Relaxed structures: Fm-3m SrO(100) on P4/nmm BaHfN2(001)

5 cells of SrO(100) on 4 of BaHfN2(001), with [031] along [100]; the film is strained by +1.3% and +1.3% in the plane and −0.4% along its normal. The learned potential PET-MAD placed the film on the substrate, for up to three pairs of terminations. DFT then relaxed up to 6 Å on each side of the interface, with the rest of the substrate held and the rest of the film rigid, and the same atoms of each slab alone.

The interface (24 Ba, 24 Hf, 48 N, 35 O and 35 Sr atoms), relaxed in r2SCAN+rVV10:
166
Lattice="8.2456 0 0 0 8.2456 0 0 0 56" pbc="T T F"
Ba 0.004 2.057 7.559
Ba 4.127 2.057 7.559
Ba 0.004 6.18 7.559
Ba 4.127 6.18 7.559
N 2.055 4.116 7.908
N 6.177 4.116 7.908
N 2.055 8.239 7.908
N 6.177 8.239 7.908
Hf 2.061 4.12 9.871
Hf 6.183 4.12 9.871
Hf 2.061 8.243 9.871
Hf 6.183 8.243 9.871
N 2.062 2.059 10.594
N 6.185 2.059 10.594
N 0 4.122 10.592
N 4.123 4.122 10.592
N 2.062 6.182 10.594
N 6.185 6.182 10.594
N 0 8.244 10.592
N 4.123 8.244 10.592
Hf 0.001 2.061 11.304
Hf 4.124 2.061 11.304
Hf 0.001 6.183 11.304
Hf 4.124 6.183 11.304
N 0 2.061 13.282
N 4.123 2.061 13.282
N 0 6.184 13.282
N 4.123 6.184 13.282
Ba 2.061 0 13.5
Ba 6.184 0 13.5
Ba 2.061 4.123 13.5
Ba 6.184 4.123 13.5
Ba 0 2.061 16.031
Ba 4.123 2.061 16.031
Ba 0 6.184 16.031
Ba 4.123 6.184 16.031
N 2.061 0 16.249
N 6.184 0 16.249
N 2.061 4.123 16.249
N 6.184 4.123 16.249
Hf 2.061 0 18.229
Hf 6.184 0 18.229
Hf 2.061 4.123 18.229
Hf 6.184 4.123 18.229
N 0 0 18.944
N 4.123 0 18.944
N 2.061 2.061 18.944
N 6.184 2.061 18.944
N 0 4.123 18.944
N 4.123 4.123 18.944
N 2.061 6.184 18.944
N 6.184 6.184 18.944
Hf 0 2.061 19.658
Hf 4.123 2.061 19.658
Hf 0 6.184 19.658
Hf 4.123 6.184 19.658
N 0 2.061 21.638
N 4.123 2.061 21.638
N 0 6.184 21.638
N 4.123 6.184 21.638
Ba 2.061 0 21.856
Ba 6.184 0 21.856
Ba 2.061 4.123 21.856
Ba 6.184 4.123 21.856
Ba 0 2.061 24.387
Ba 4.123 2.061 24.387
Ba 0 6.184 24.387
Ba 4.123 6.184 24.387
N 2.061 0 24.605
N 6.184 0 24.605
N 2.061 4.123 24.605
N 6.184 4.123 24.605
Hf 2.056 0.003 26.578
Hf 2.065 4.125 26.584
Hf 6.183 4.117 26.581
Hf 6.177 8.241 26.575
N 4.112 0.008 27.296
N 8.234 0.001 27.26
N 2.06 2.069 27.313
N 6.163 2.051 27.302
N 0.005 4.113 27.274
N 4.13 4.114 27.329
N 2.069 6.192 27.271
N 6.178 6.176 27.268
Hf 8.223 2.05 27.98
Hf 4.103 2.054 28.041
Hf 0.009 6.182 28.001
Hf 4.135 6.194 27.989
N 8.182 2.053 29.948
N 4.087 2.055 30.036
N 0.086 6.197 29.951
N 4.213 6.246 29.959
Ba 6.322 0.219 30.255
Ba 1.787 3.811 30.267
Ba 5.874 4.275 30.252
Ba 2.271 7.98 30.272
Sr 3.916 1.97 32.871
Sr 0.47 0.257 33.138
O 6.32 0.969 33.072
O 1.496 2.919 33.111
O 4.864 4.336 33.097
Sr 5.465 6.755 33.106
O 2.912 7.756 33.081
Sr 7.3 3.542 33.183
Sr 2.168 5.35 33.196
O 7.957 6.023 33.334
O 0.551 0.307 35.61
Sr 6.298 1.084 35.621
O 3.879 1.927 35.642
Sr 1.449 2.748 35.629
O 7.19 3.527 35.633
Sr 4.7 4.359 35.622
O 2.244 5.251 35.629
O 5.466 6.856 35.618
Sr 3.042 7.749 35.626
Sr 7.963 6.052 35.7
Sr 0.568 0.275 38.195
O 6.34 1.099 38.195
Sr 3.866 1.924 38.195
O 1.393 2.749 38.195
Sr 7.164 3.573 38.195
O 4.691 4.398 38.195
Sr 2.217 5.222 38.195
O 7.989 6.047 38.195
Sr 5.515 6.871 38.195
O 3.042 7.696 38.195
O 0.568 0.275 40.759
Sr 6.34 1.099 40.759
O 3.866 1.924 40.759
Sr 1.393 2.749 40.759
O 7.164 3.573 40.759
Sr 4.691 4.398 40.759
O 2.217 5.222 40.759
Sr 7.989 6.047 40.759
O 5.515 6.871 40.759
Sr 3.042 7.696 40.759
Sr 0.568 0.275 43.322
O 6.34 1.099 43.322
Sr 3.866 1.924 43.322
O 1.393 2.749 43.322
Sr 7.164 3.573 43.322
O 4.691 4.398 43.322
Sr 2.217 5.222 43.322
O 7.989 6.047 43.322
Sr 5.515 6.871 43.322
O 3.042 7.696 43.322
O 0.564 0.274 45.888
Sr 6.341 1.1 45.886
O 3.862 1.923 45.888
Sr 1.393 2.75 45.886
O 7.161 3.572 45.888
Sr 4.691 4.399 45.886
O 2.213 5.221 45.888
Sr 7.99 6.048 45.886
O 5.512 6.87 45.888
Sr 3.042 7.697 45.886
Sr 0.566 0.273 48.415
O 6.338 1.092 48.352
Sr 3.864 1.922 48.415
O 1.391 2.741 48.352
Sr 7.163 3.571 48.415
O 4.689 4.39 48.352
Sr 2.215 5.22 48.415
O 7.987 6.039 48.352
Sr 5.514 6.869 48.415
O 3.04 7.689 48.352

The strained slab of Fm-3m SrO(100) alone (35 O and 35 Sr atoms), relaxed in r2SCAN+rVV10:
70
Lattice="8.2456 0 0 0 8.2456 0 0 0 28.8" pbc="T T F"
Sr 0.55 0.267 6.756
O 6.322 1.089 6.811
Sr 3.848 1.916 6.756
O 1.375 2.738 6.811
Sr 7.147 3.565 6.756
O 4.673 4.387 6.811
Sr 2.199 5.214 6.756
O 7.971 6.036 6.811
Sr 5.498 6.863 6.756
O 3.024 7.685 6.811
O 0.55 0.267 9.257
Sr 6.322 1.091 9.283
O 3.848 1.916 9.257
Sr 1.375 2.74 9.283
O 7.147 3.565 9.257
Sr 4.673 4.39 9.283
O 2.199 5.214 9.257
Sr 7.971 6.039 9.283
O 5.498 6.863 9.257
Sr 3.024 7.688 9.283
Sr 0.551 0.267 11.837
O 6.323 1.092 11.837
Sr 3.849 1.917 11.837
O 1.376 2.741 11.837
Sr 7.148 3.566 11.837
O 4.674 4.39 11.837
Sr 2.2 5.215 11.837
O 7.972 6.039 11.837
Sr 5.499 6.864 11.837
O 3.025 7.688 11.837
O 0.551 0.267 14.4
Sr 6.323 1.092 14.4
O 3.849 1.917 14.4
Sr 1.376 2.741 14.4
O 7.148 3.566 14.4
Sr 4.674 4.39 14.4
O 2.2 5.215 14.4
Sr 7.972 6.039 14.4
O 5.499 6.864 14.4
Sr 3.025 7.688 14.4
Sr 0.551 0.267 16.964
O 6.323 1.092 16.964
Sr 3.849 1.917 16.964
O 1.376 2.741 16.964
Sr 7.148 3.566 16.964
O 4.674 4.39 16.964
Sr 2.2 5.215 16.964
O 7.972 6.039 16.964
Sr 5.499 6.864 16.964
O 3.025 7.688 16.964
O 0.548 0.266 19.53
Sr 6.324 1.093 19.528
O 3.846 1.915 19.53
Sr 1.377 2.742 19.528
O 7.144 3.564 19.53
Sr 4.675 4.391 19.528
O 2.197 5.214 19.53
Sr 7.973 6.04 19.528
O 5.495 6.863 19.53
Sr 3.026 7.689 19.528
O 6.321 1.085 21.994
O 1.374 2.734 21.994
O 4.672 4.383 21.994
O 7.97 6.032 21.994
O 3.023 7.681 21.994
Sr 0.55 0.266 22.056
Sr 3.848 1.915 22.056
Sr 7.146 3.564 22.056
Sr 2.199 5.213 22.056
Sr 5.497 6.862 22.056
